Relaxed crystal structures

Hf3TiPt4 (Im-3m), relaxed in r2SCAN:
{"group": "Im-3m", "cell": {"a": 6.563}, "sites": [["Ti", "2a", 0, 0, 0], ["Hf", "6b", 0, 0.5, 0.5], ["Pt", "8c", 0.25, 0.25, 0.25]]}

Lu5TiPt6 (Amm2), relaxed in r2SCAN:
{"group": "Amm2", "cell": {"a": 4.368, "b": 10.668, "c": 10.259}, "sites": [["Ti", "2a", 0, 0, 0.143], ["Lu", "4d", 0, 0.3272, 0.1365], ["Lu", "2b", 0.5, 0, 0.8532], ["Lu", "4e", 0.5, 0.3306, 0.861], ["Pt", "2a", 0, 0, 0.3987], ["Pt", "4d", 0, 0.3405, 0.4156], ["Pt", "2b", 0.5, 0, 0.582], ["Pt", "4e", 0.5, 0.3582, 0.5936]]}

Sc2TiPt6Al3 (I4/mmm), relaxed in r2SCAN:
{"group": "I4/mmm", "cell": {"a": 4.398, "c": 19.556}, "sites": [["Ti", "2a", 0, 0, 0], ["Sc", "4e", 0, 0, 0.3351], ["Al", "2b", 0, 0, 0.5], ["Al", "4e", 0, 0, 0.1647], ["Pt", "4d", 0, 0.5, 0.25], ["Pt", "8g", 0, 0.5, 0.0768]]}

Mg3Hf2TiPt6 (I4/mmm), relaxed in r2SCAN:
{"group": "I4/mmm", "cell": {"a": 4.517, "c": 19.443}, "sites": [["Ti", "2a", 0, 0, 0], ["Hf", "4e", 0, 0, 0.335], ["Mg", "2b", 0, 0, 0.5], ["Mg", "4e", 0, 0, 0.1639], ["Pt", "4d", 0, 0.5, 0.25], ["Pt", "8g", 0, 0.5, 0.0789]]}

Hf3TiPt4Sn4 (P-43m), relaxed in r2SCAN:
{"group": "P-43m", "cell": {"a": 6.308}, "sites": [["Ti", "1a", 0, 0, 0], ["Hf", "3c", 0, 0.5, 0.5], ["Sn", "1b", 0.5, 0.5, 0.5], ["Sn", "3d", 0.5, 0, 0], ["Pt", "4e", 0.2474, 0.2474, 0.2474]]}
